Relaxed structures from a DFT study of C at the Σ7 (321)[-111] symmetric tilt grain boundary in bcc Mo

They can include metastable forms and reference structures, such as a clean host or a free molecule. Learned potentials proposed many of the starting structures, and made any amorphous part.

A slab (CMo150), relaxed in r2SCAN with the first 20 atoms held:
151
Lattice="7.2764 6.8065 0 -6.3669 6.8065 0 0 0 37.22" pbc="T T F"
Mo 0.014 1.483 17.141
Mo -3.624 8.29 17.141
Mo -0.895 8.29 17.141
Mo 1.833 8.29 17.141
Mo 4.562 8.29 17.141
Mo -2.746 5.765 18.059
Mo -0.018 5.765 18.059
Mo 2.711 5.765 18.059
Mo 5.44 5.765 18.059
Mo 1.801 12.571 18.059
Mo -0.871 1.008 19.441
Mo -4.51 7.814 19.441
Mo -1.781 7.814 19.441
Mo 0.948 7.814 19.441
Mo 3.676 7.814 19.441
Mo -1.858 3.556 19.504
Mo 0.871 3.555 19.504
Mo 3.599 3.556 19.504
Mo -0.039 10.362 19.504
Mo 2.69 10.362 19.504
Mo -2.734 5.775 6.503
Mo -0.006 5.774 6.504
Mo 2.723 5.775 6.504
Mo 5.452 5.775 6.503
Mo 1.813 12.581 6.503
Mo -1.852 3.375 7.246
Mo 0.876 3.375 7.246
Mo 3.605 3.375 7.246
Mo -0.033 10.182 7.246
Mo 2.695 10.182 7.246
Mo -4.537 7.757 7.955
Mo -1.808 7.758 7.955
Mo 0.921 7.757 7.955
Mo 3.649 7.758 7.955
Mo 6.378 7.757 7.955
Mo -3.6 5.329 8.82
Mo -0.872 5.329 8.82
Mo 1.857 5.329 8.82
Mo 4.586 5.329 8.82
Mo 0.947 12.135 8.82
Mo -2.687 2.898 9.653
Mo 0.042 2.898 9.653
Mo 2.77 2.898 9.653
Mo -0.868 9.704 9.653
Mo 1.861 9.704 9.653
Mo -5.423 7.271 10.501
Mo -2.695 7.271 10.501
Mo 0.034 7.271 10.501
Mo 2.763 7.271 10.501
Mo 5.491 7.271 10.501
Mo -1.807 4.832 11.369
Mo 0.922 4.832 11.369
Mo 3.651 4.832 11.369
Mo 0.012 11.638 11.369
Mo 2.741 11.638 11.369
Mo -0.898 2.402 12.2
Mo 1.83 2.402 12.2
Mo -1.808 9.209 12.2
Mo 0.921 9.209 12.2
Mo 3.65 9.209 12.2
Mo -3.63 6.78 13.039
Mo -0.901 6.78 13.039
Mo 1.827 6.78 13.039
Mo 4.556 6.78 13.039
Mo 0.918 13.586 13.039
Mo -2.714 4.347 13.892
Mo 0.015 4.348 13.892
Mo 2.743 4.348 13.892
Mo -0.895 11.154 13.892
Mo 1.834 11.154 13.892
Mo 0.92 1.928 14.705
Mo -2.718 8.734 14.705
Mo 0.011 8.734 14.705
Mo 2.739 8.734 14.705
Mo 5.468 8.734 14.705
Mo -4.545 6.285 15.543
Mo -1.817 6.285 15.543
Mo 0.912 6.285 15.543
Mo 3.641 6.285 15.543
Mo 6.369 6.285 15.542
Mo -0.895 3.864 16.474
Mo 1.834 3.864 16.473
Mo -1.804 10.671 16.473
Mo 0.925 10.67 16.473
Mo 3.653 10.671 16.474
Mo -2.751 5.81 20.868
Mo -0.019 5.81 20.865
Mo 2.709 5.809 20.866
Mo 5.439 5.808 20.865
Mo 1.798 12.616 20.867
Mo 0.006 1.53 21.752
Mo -3.632 8.336 21.752
Mo -0.903 8.336 21.751
Mo 1.824 8.336 21.752
Mo 4.551 8.338 21.753
Mo -3.628 3.905 22.439
Mo -0.9 3.906 22.441
Mo 1.831 3.905 22.441
Mo -1.807 10.711 22.436
Mo 0.919 10.711 22.438
Mo -4.562 6.332 23.369
Mo -1.833 6.331 23.365
Mo 0.895 6.329 23.364
Mo 3.629 6.331 23.363
Mo 6.352 6.334 23.366
Mo -1.828 1.972 24.187
Mo 0.903 1.968 24.19
Mo -2.733 8.773 24.188
Mo -0.011 8.773 24.192
Mo 2.714 8.778 24.195
Mo -2.737 4.385 25.006
Mo -0.005 4.383 25.006
Mo 2.729 4.384 25.004
Mo -0.908 11.191 25.01
Mo 1.81 11.198 25.003
Mo -0.01 0.014 25.863
Mo -3.641 6.814 25.866
Mo -0.919 6.814 25.863
Mo 1.816 6.814 25.85
Mo 4.541 6.821 25.864
Mo 1.852 2.445 26.709
Mo -0.902 2.451 26.714
Mo -1.801 9.259 26.727
Mo 0.919 9.257 26.732
Mo 3.634 9.262 26.702
Mo -4.536 4.882 27.567
Mo -1.79 4.866 27.579
Mo 0.937 4.894 27.556
Mo 3.681 4.886 27.562
Mo 0.017 11.687 27.571
Mo -5.439 7.291 28.41
Mo -2.688 7.281 28.434
Mo 0.011 7.317 28.397
Mo 2.731 7.312 28.397
Mo 5.476 7.345 28.417
Mo 0.131 2.928 29.198
Mo 2.779 2.941 29.262
Mo -0.923 9.738 29.294
Mo 4.492 9.742 29.253
Mo 1.766 9.754 29.282
Mo 1.794 5.371 29.942
Mo -3.757 5.382 30.01
Mo 4.525 5.393 29.99
Mo 0.855 12.157 29.984
Mo -0.974 5.211 30.077
C -1.344 3.248 30.746
Mo -4.572 7.742 30.719
Mo -1.84 7.71 30.741
Mo 0.845 7.709 30.723
Mo 3.529 7.737 30.719
Mo -0.973 1.197 30.78

A slab (CMo149), relaxed in r2SCAN with the first 20 atoms held:
150
Lattice="7.2764 6.8065 0 -6.3669 6.8065 0 0 0 37.22" pbc="T T F"
Mo 0.014 1.483 17.141
Mo -3.624 8.29 17.141
Mo -0.895 8.29 17.141
Mo 1.833 8.29 17.141
Mo 4.562 8.29 17.141
Mo -2.746 5.765 18.059
Mo -0.018 5.765 18.059
Mo 2.711 5.765 18.059
Mo 5.44 5.765 18.059
Mo 1.801 12.571 18.059
Mo -0.871 1.008 19.441
Mo -4.51 7.814 19.441
Mo -1.781 7.814 19.441
Mo 0.948 7.814 19.441
Mo 3.676 7.814 19.441
Mo -1.858 3.556 19.504
Mo 0.871 3.555 19.504
Mo 3.599 3.556 19.504
Mo -0.039 10.362 19.504
Mo 2.69 10.362 19.504
Mo -2.735 5.774 6.504
Mo -0.006 5.774 6.504
Mo 2.722 5.774 6.504
Mo 5.451 5.774 6.504
Mo 1.813 12.581 6.504
Mo -1.853 3.375 7.246
Mo 0.876 3.375 7.246
Mo 3.604 3.375 7.246
Mo -0.034 10.181 7.246
Mo 2.695 10.182 7.246
Mo -4.537 7.757 7.955
Mo -1.808 7.757 7.955
Mo 0.92 7.757 7.955
Mo 3.649 7.757 7.955
Mo 6.378 7.757 7.955
Mo -3.601 5.328 8.821
Mo -0.872 5.328 8.821
Mo 1.857 5.329 8.821
Mo 4.585 5.328 8.821
Mo 0.947 12.135 8.821
Mo -2.687 2.897 9.654
Mo 0.041 2.897 9.654
Mo 2.77 2.897 9.654
Mo -0.868 9.704 9.654
Mo 1.86 9.704 9.654
Mo -5.424 7.271 10.501
Mo -2.695 7.271 10.501
Mo 0.033 7.271 10.501
Mo 2.762 7.271 10.501
Mo 5.491 7.271 10.501
Mo -1.807 4.832 11.37
Mo 0.922 4.832 11.37
Mo 3.65 4.832 11.37
Mo 0.012 11.638 11.369
Mo 2.741 11.638 11.37
Mo -0.899 2.402 12.2
Mo 1.83 2.402 12.2
Mo -1.808 9.209 12.2
Mo 0.92 9.209 12.2
Mo 3.649 9.209 12.2
Mo -3.63 6.78 13.039
Mo -0.902 6.78 13.039
Mo 1.827 6.78 13.04
Mo 4.556 6.78 13.039
Mo 0.917 13.586 13.04
Mo -2.714 4.348 13.892
Mo 0.015 4.347 13.892
Mo 2.743 4.347 13.892
Mo -0.895 11.154 13.892
Mo 1.834 11.154 13.892
Mo 0.92 1.928 14.705
Mo -2.718 8.734 14.705
Mo 0.01 8.734 14.705
Mo 2.739 8.734 14.705
Mo 5.468 8.734 14.705
Mo -4.546 6.285 15.543
Mo -1.817 6.285 15.543
Mo 0.912 6.285 15.543
Mo 3.64 6.285 15.543
Mo 6.369 6.285 15.543
Mo -0.895 3.864 16.474
Mo 1.834 3.864 16.474
Mo -1.805 10.67 16.473
Mo 0.924 10.67 16.473
Mo 3.653 10.671 16.474
Mo -2.746 5.81 20.868
Mo -0.021 5.809 20.867
Mo 2.71 5.809 20.865
Mo 5.44 5.81 20.863
Mo 1.801 12.619 20.871
Mo 4.556 8.338 21.749
Mo 0.007 1.532 21.753
Mo -3.632 8.338 21.753
Mo -0.905 8.335 21.751
Mo 1.825 8.338 21.751
Mo -3.625 3.906 22.438
Mo -0.898 3.905 22.442
Mo 1.83 3.905 22.441
Mo -1.807 10.71 22.44
Mo 0.921 10.711 22.44
Mo -4.561 6.329 23.362
Mo -1.837 6.332 23.371
Mo 0.897 6.329 23.364
Mo 3.63 6.328 23.357
Mo 6.355 6.331 23.363
Mo -1.829 1.971 24.189
Mo 0.904 1.965 24.197
Mo -2.741 8.773 24.197
Mo -0.012 8.776 24.187
Mo 2.723 8.775 24.184
Mo -2.739 4.388 25.011
Mo -0.006 4.384 25.008
Mo 2.731 4.381 25.005
Mo -0.915 11.187 25.002
Mo 1.818 11.197 25.002
Mo 1.833 6.81 25.837
Mo -0.002 0.01 25.853
Mo -3.641 6.822 25.885
Mo -0.928 6.817 25.851
Mo 4.552 6.815 25.851
Mo 1.833 2.443 26.734
Mo -0.903 2.46 26.724
Mo -1.798 9.245 26.744
Mo 0.935 9.275 26.703
Mo 3.661 9.265 26.717
Mo -4.526 4.892 27.585
Mo -1.796 4.906 27.59
Mo 0.93 4.861 27.554
Mo 3.666 4.862 27.564
Mo 0.012 11.67 27.561
Mo 0.094 7.292 28.273
Mo -5.47 7.311 28.397
Mo 2.78 7.316 28.39
Mo 5.48 7.311 28.39
Mo -2.699 7.354 28.537
Mo 2.67 2.932 29.24
Mo -2.728 2.936 29.285
Mo -0.027 2.96 29.269
Mo -0.937 9.648 29.299
Mo 1.812 9.72 29.258
Mo -3.772 5.34 29.96
Mo 4.484 5.34 29.971
Mo 1.765 5.375 29.951
Mo -0.998 5.476 29.968
Mo 0.807 12.118 29.98
C -1.159 7.645 30.057
Mo 0.855 7.735 30.654
Mo 3.636 7.744 30.717
Mo 6.358 7.736 30.711
Mo -4.718 7.75 30.701

A slab (CMo150), relaxed in r2SCAN with the first 20 atoms held:
151
Lattice="7.2764 6.8065 0 -6.3669 6.8065 0 0 0 37.22" pbc="T T F"
Mo 0.014 1.483 17.141
Mo -3.624 8.29 17.141
Mo -0.895 8.29 17.141
Mo 1.833 8.29 17.141
Mo 4.562 8.29 17.141
Mo -2.746 5.765 18.059
Mo -0.018 5.765 18.059
Mo 2.711 5.765 18.059
Mo 5.44 5.765 18.059
Mo 1.801 12.571 18.059
Mo -0.871 1.008 19.441
Mo -4.51 7.814 19.441
Mo -1.781 7.814 19.441
Mo 0.948 7.814 19.441
Mo 3.676 7.814 19.441
Mo -1.858 3.556 19.504
Mo 0.871 3.555 19.504
Mo 3.599 3.556 19.504
Mo -0.039 10.362 19.504
Mo 2.69 10.362 19.504
C -4.257 6.93 5.954
Mo 1.551 12.496 6.359
Mo -2.705 5.833 6.479
Mo 0.042 5.785 6.495
Mo 2.719 5.773 6.509
Mo 5.333 5.752 6.466
Mo -1.824 3.33 7.25
Mo 0.867 3.39 7.235
Mo 2.716 10.191 7.241
Mo 3.609 3.378 7.28
Mo -0.025 10.16 7.261
Mo -4.521 7.749 7.836
Mo 6.35 7.743 7.953
Mo -1.77 7.754 7.986
Mo 0.935 7.766 7.963
Mo 3.634 7.753 7.972
Mo -3.621 5.325 8.803
Mo -0.87 5.322 8.823
Mo 1.845 5.323 8.838
Mo 4.561 5.313 8.836
Mo 0.9 12.135 8.823
Mo 1.863 9.707 9.649
Mo -2.685 2.902 9.659
Mo 0.049 2.885 9.652
Mo 2.771 2.905 9.668
Mo -0.866 9.696 9.677
Mo -5.427 7.267 10.495
Mo -2.711 7.266 10.493
Mo 0.028 7.27 10.506
Mo 2.757 7.275 10.508
Mo 5.486 7.276 10.498
Mo -1.812 4.829 11.358
Mo 0.919 4.827 11.373
Mo 3.649 4.831 11.377
Mo 0.011 11.635 11.361
Mo 2.736 11.639 11.363
Mo -0.9 2.401 12.199
Mo 1.829 2.397 12.197
Mo -1.809 9.206 12.199
Mo 0.921 9.209 12.205
Mo 3.647 9.212 12.201
Mo -3.63 6.777 13.034
Mo -0.906 6.777 13.037
Mo 1.826 6.778 13.043
Mo 4.556 6.778 13.041
Mo 0.916 13.586 13.031
Mo -2.717 4.347 13.89
Mo 0.012 4.346 13.892
Mo 2.74 4.346 13.896
Mo -0.898 11.155 13.898
Mo 1.831 11.155 13.889
Mo 0.919 1.923 14.703
Mo -2.721 8.731 14.706
Mo 0.008 8.733 14.706
Mo 2.738 8.734 14.707
Mo 5.467 8.733 14.704
Mo -4.549 6.285 15.542
Mo -1.819 6.283 15.542
Mo 0.91 6.284 15.543
Mo 3.637 6.285 15.546
Mo 6.367 6.284 15.545
Mo -0.896 3.863 16.473
Mo 1.833 3.864 16.474
Mo -1.805 10.669 16.474
Mo 0.925 10.669 16.477
Mo 3.651 10.671 16.472
Mo -2.748 5.81 20.866
Mo -0.019 5.811 20.866
Mo 2.709 5.81 20.867
Mo 5.437 5.81 20.867
Mo 1.8 12.617 20.867
Mo 0.006 1.532 21.752
Mo -3.632 8.338 21.752
Mo -0.903 8.338 21.752
Mo 1.825 8.338 21.752
Mo 4.554 8.338 21.752
Mo -3.627 3.907 22.44
Mo -0.899 3.907 22.44
Mo 1.83 3.907 22.44
Mo -1.808 10.713 22.44
Mo 0.92 10.714 22.44
Mo -4.561 6.333 23.366
Mo -1.832 6.333 23.366
Mo 0.897 6.333 23.366
Mo 3.625 6.333 23.366
Mo 6.354 6.333 23.366
Mo -1.829 1.972 24.19
Mo 0.9 1.972 24.19
Mo -2.739 8.778 24.19
Mo -0.01 8.778 24.19
Mo 2.719 8.778 24.19
Mo -2.732 4.387 25.005
Mo -0.003 4.387 25.006
Mo 2.725 4.387 25.006
Mo -0.913 11.193 25.006
Mo 1.816 11.193 25.006
Mo -0.006 0.013 25.859
Mo -3.644 6.819 25.859
Mo -0.915 6.819 25.859
Mo 1.813 6.819 25.859
Mo 4.542 6.819 25.859
Mo -0.894 2.455 26.721
Mo 1.835 2.455 26.722
Mo -1.803 9.261 26.721
Mo 0.925 9.261 26.722
Mo 3.654 9.261 26.721
Mo -4.523 4.88 27.568
Mo -1.794 4.88 27.568
Mo 0.935 4.88 27.568
Mo 3.663 4.88 27.568
Mo 0.025 11.687 27.568
Mo -5.438 7.316 28.402
Mo -2.71 7.316 28.402
Mo 0.019 7.316 28.402
Mo 2.748 7.316 28.402
Mo 5.476 7.316 28.402
Mo -2.733 2.935 29.27
Mo -0.004 2.935 29.27
Mo 2.724 2.935 29.27
Mo -0.914 9.742 29.27
Mo 1.815 9.742 29.27
Mo -3.693 5.361 29.975
Mo -0.964 5.36 29.975
Mo 1.764 5.36 29.975
Mo 4.493 5.36 29.975
Mo 0.855 12.167 29.975
Mo -4.574 7.759 30.719
Mo -1.845 7.759 30.719
Mo 0.883 7.759 30.719
Mo 3.612 7.759 30.719
Mo 6.34 7.759 30.719

A slab (CMo150), relaxed in r2SCAN with the first 20 atoms held:
151
Lattice="7.2764 6.8065 0 -6.3669 6.8065 0 0 0 37.22" pbc="T T F"
Mo 0.014 1.483 17.141
Mo -3.624 8.29 17.141
Mo -0.895 8.29 17.141
Mo 1.833 8.29 17.141
Mo 4.562 8.29 17.141
Mo -2.746 5.765 18.059
Mo -0.018 5.765 18.059
Mo 2.711 5.765 18.059
Mo 5.44 5.765 18.059
Mo 1.801 12.571 18.059
Mo -0.871 1.008 19.441
Mo -4.51 7.814 19.441
Mo -1.781 7.814 19.441
Mo 0.948 7.814 19.441
Mo 3.676 7.814 19.441
Mo -1.858 3.556 19.504
Mo 0.871 3.555 19.504
Mo 3.599 3.556 19.504
Mo -0.039 10.362 19.504
Mo 2.69 10.362 19.504
Mo -3.323 6.842 6.158
Mo 2.772 5.719 6.486
Mo 5.397 5.691 6.477
Mo 0.027 5.752 6.54
Mo 1.621 12.521 6.48
C -2.043 5.586 7.075
Mo -1.875 3.428 7.235
Mo 0.877 3.392 7.236
Mo -2.764 10.11 7.207
Mo -0.058 10.111 7.249
Mo 2.623 10.151 7.211
Mo 3.656 7.742 7.936
Mo 6.322 7.751 7.947
Mo -1.738 7.712 7.964
Mo 0.972 7.722 7.962
Mo -4.616 7.799 7.996
Mo -3.599 5.356 8.681
Mo 1.892 5.304 8.828
Mo 4.581 5.307 8.83
Mo 0.916 12.132 8.827
Mo -0.823 5.314 8.896
Mo -2.689 2.911 9.625
Mo 1.872 9.709 9.634
Mo 0.023 2.894 9.667
Mo 2.78 2.885 9.668
Mo -0.864 9.691 9.675
Mo -5.433 7.253 10.511
Mo -2.706 7.258 10.499
Mo 0.052 7.27 10.522
Mo 2.769 7.272 10.503
Mo 5.48 7.274 10.492
Mo 2.746 11.637 11.336
Mo -1.823 4.834 11.361
Mo 0.937 4.825 11.383
Mo 3.659 4.826 11.379
Mo 0.014 11.632 11.373
Mo -0.904 2.403 12.196
Mo 1.83 2.398 12.202
Mo -1.806 9.201 12.207
Mo 0.929 9.213 12.2
Mo 3.647 9.212 12.191
Mo -3.629 6.774 13.034
Mo -0.899 6.776 13.038
Mo 1.835 6.775 13.046
Mo 4.558 6.778 13.039
Mo 0.922 13.581 13.026
Mo -2.72 4.349 13.882
Mo 0.013 4.345 13.891
Mo 2.747 4.343 13.9
Mo -0.891 11.152 13.893
Mo 1.834 11.151 13.896
Mo 0.92 1.925 14.704
Mo -2.717 8.73 14.703
Mo 0.012 8.73 14.706
Mo 2.741 8.734 14.704
Mo 5.469 8.732 14.702
Mo -4.548 6.285 15.541
Mo -1.819 6.281 15.543
Mo 0.912 6.284 15.543
Mo 3.642 6.283 15.546
Mo 6.368 6.285 15.544
Mo -0.896 3.863 16.47
Mo 1.834 3.862 16.473
Mo -1.803 10.668 16.477
Mo 0.926 10.669 16.47
Mo 3.654 10.668 16.475
Mo -2.75 5.81 20.867
Mo -0.021 5.81 20.866
Mo 2.708 5.811 20.867
Mo 5.436 5.81 20.867
Mo 1.797 12.616 20.867
Mo 0.004 1.531 21.752
Mo -3.634 8.338 21.752
Mo -0.905 8.338 21.752
Mo 1.824 8.338 21.752
Mo 4.552 8.338 21.752
Mo -3.629 3.907 22.44
Mo -0.901 3.907 22.44
Mo 1.828 3.907 22.44
Mo -1.81 10.713 22.44
Mo 0.918 10.713 22.44
Mo -4.563 6.333 23.366
Mo -1.834 6.332 23.366
Mo 0.895 6.332 23.366
Mo 3.623 6.332 23.366
Mo 6.351 6.332 23.366
Mo -1.832 1.971 24.19
Mo 0.897 1.971 24.19
Mo -2.741 8.778 24.19
Mo -0.013 8.778 24.19
Mo 2.716 8.778 24.191
Mo -2.735 4.386 25.006
Mo -0.006 4.386 25.006
Mo 2.722 4.386 25.006
Mo -0.916 11.193 25.006
Mo 1.813 11.193 25.006
Mo -0.009 0.012 25.86
Mo -3.647 6.818 25.859
Mo -0.918 6.818 25.859
Mo 1.81 6.818 25.859
Mo 4.539 6.818 25.859
Mo -0.897 2.454 26.722
Mo 1.832 2.454 26.722
Mo -1.806 9.261 26.722
Mo 0.922 9.261 26.722
Mo 3.651 9.261 26.722
Mo -4.526 4.879 27.568
Mo -1.798 4.879 27.568
Mo 0.931 4.879 27.568
Mo 3.66 4.879 27.568
Mo 0.022 11.686 27.568
Mo -5.442 7.315 28.402
Mo -2.713 7.315 28.402
Mo 0.015 7.315 28.402
Mo 2.744 7.315 28.402
Mo 5.473 7.315 28.402
Mo -2.737 2.934 29.27
Mo -0.008 2.934 29.27
Mo 2.721 2.934 29.27
Mo -0.918 9.741 29.27
Mo 1.811 9.741 29.27
Mo -3.697 5.359 29.975
Mo -0.968 5.359 29.975
Mo 1.76 5.359 29.975
Mo 4.489 5.359 29.975
Mo 0.851 12.166 29.975
Mo -4.578 7.757 30.719
Mo -1.849 7.757 30.719
Mo 0.88 7.757 30.719
Mo 3.608 7.757 30.719
Mo 6.337 7.757 30.719

A slab (CMo149), relaxed in r2SCAN with the first 20 atoms held:
150
Lattice="7.2764 6.8065 0 -6.3669 6.8065 0 0 0 37.22" pbc="T T F"
Mo 0.014 1.483 17.141
Mo -3.624 8.29 17.141
Mo -0.895 8.29 17.141
Mo 1.833 8.29 17.141
Mo 4.562 8.29 17.141
Mo -2.746 5.765 18.059
Mo -0.018 5.765 18.059
Mo 2.711 5.765 18.059
Mo 5.44 5.765 18.059
Mo 1.801 12.571 18.059
Mo -0.871 1.008 19.441
Mo -4.51 7.814 19.441
Mo -1.781 7.814 19.441
Mo 0.948 7.814 19.441
Mo 3.676 7.814 19.441
Mo -1.858 3.556 19.504
Mo 0.871 3.555 19.504
Mo 3.599 3.556 19.504
Mo -0.039 10.362 19.504
Mo 2.69 10.362 19.504
Mo -2.734 5.774 6.503
Mo -0.006 5.774 6.503
Mo 2.723 5.774 6.503
Mo 5.452 5.774 6.503
Mo 1.813 12.581 6.503
Mo -1.852 3.375 7.245
Mo 0.876 3.375 7.245
Mo 3.605 3.375 7.245
Mo -0.033 10.181 7.245
Mo 2.695 10.181 7.245
Mo -4.537 7.757 7.954
Mo -1.808 7.757 7.954
Mo 0.921 7.757 7.954
Mo 3.649 7.757 7.954
Mo 6.378 7.757 7.954
Mo -3.6 5.328 8.82
Mo -0.872 5.328 8.82
Mo 1.857 5.328 8.82
Mo 4.586 5.328 8.82
Mo 0.947 12.135 8.82
Mo -2.687 2.897 9.653
Mo 0.042 2.897 9.653
Mo 2.77 2.897 9.653
Mo -0.868 9.704 9.653
Mo 1.861 9.704 9.653
Mo -5.423 7.27 10.5
Mo -2.695 7.27 10.501
Mo 0.034 7.27 10.501
Mo 2.763 7.27 10.501
Mo 5.491 7.27 10.501
Mo -1.807 4.831 11.369
Mo 0.922 4.832 11.369
Mo 3.651 4.831 11.369
Mo 0.013 11.638 11.369
Mo 2.741 11.638 11.369
Mo -0.898 2.402 12.2
Mo 1.83 2.402 12.2
Mo -1.808 9.208 12.2
Mo 0.921 9.208 12.2
Mo 3.649 9.208 12.2
Mo -3.63 6.78 13.039
Mo -0.901 6.78 13.039
Mo 1.827 6.78 13.039
Mo 4.556 6.78 13.039
Mo 0.918 13.586 13.039
Mo -2.714 4.347 13.891
Mo 0.015 4.347 13.892
Mo 2.744 4.347 13.892
Mo -0.895 11.154 13.892
Mo 1.834 11.154 13.891
Mo 0.92 1.927 14.705
Mo -2.718 8.734 14.705
Mo 0.011 8.734 14.705
Mo 2.739 8.734 14.705
Mo 5.468 8.734 14.705
Mo -4.546 6.285 15.542
Mo -1.817 6.285 15.542
Mo 0.912 6.285 15.542
Mo 3.641 6.285 15.543
Mo 6.369 6.285 15.543
Mo -0.895 3.864 16.473
Mo 1.834 3.864 16.474
Mo -1.805 10.67 16.474
Mo 0.924 10.67 16.474
Mo 3.653 10.67 16.474
Mo -2.749 5.807 20.864
Mo -0.025 5.809 20.868
Mo 2.707 5.811 20.866
Mo 5.436 5.81 20.866
Mo 1.799 12.618 20.872
Mo 0.005 1.53 21.752
Mo -3.633 8.338 21.752
Mo -0.907 8.337 21.753
Mo 1.821 8.336 21.752
Mo 4.551 8.335 21.753
Mo -3.63 3.903 22.44
Mo -0.901 3.906 22.441
Mo 1.827 3.904 22.438
Mo -1.812 10.712 22.441
Mo 0.917 10.71 22.44
Mo -4.563 6.329 23.363
Mo -1.839 6.33 23.369
Mo 0.892 6.331 23.367
Mo 3.623 6.329 23.361
Mo 6.354 6.329 23.365
Mo -1.829 1.962 24.187
Mo 0.901 1.964 24.193
Mo -2.74 8.773 24.196
Mo -0.019 8.778 24.191
Mo 2.712 8.778 24.19
Mo -2.733 4.387 25.011
Mo -0.009 4.38 24.999
Mo 2.723 4.385 25.004
Mo -0.915 11.19 25.009
Mo 1.814 11.19 25.006
Mo 0 -0.001 25.868
Mo -3.637 6.812 25.874
Mo -0.92 6.821 25.863
Mo 1.806 6.82 25.854
Mo 4.546 6.818 25.853
Mo -0.891 2.448 26.725
Mo 1.822 2.442 26.718
Mo -1.808 9.254 26.739
Mo 0.91 9.266 26.732
Mo 3.656 9.251 26.708
Mo 0.918 4.904 27.539
Mo 3.672 4.892 27.546
Mo -4.521 4.87 27.576
Mo -1.782 4.859 27.572
Mo 0.019 11.674 27.567
Mo -5.42 7.301 28.41
Mo -2.683 7.303 28.44
Mo 0.015 7.305 28.403
Mo 2.744 7.315 28.374
Mo 5.491 7.3 28.417
Mo 2.633 3.073 29.178
Mo -0.046 2.934 29.3
Mo 1.801 9.714 29.27
Mo 4.53 9.697 29.255
Mo -1.022 9.648 29.354
Mo -3.705 5.295 29.945
Mo -0.951 5.277 29.938
Mo 1.744 5.407 29.985
Mo 4.47 5.39 29.96
Mo 0.824 12.126 29.994
C -2.499 8.508 30.246
Mo -4.383 7.745 30.652
Mo 6.365 7.691 30.73
Mo 0.985 7.801 30.701
Mo 3.596 7.755 30.719
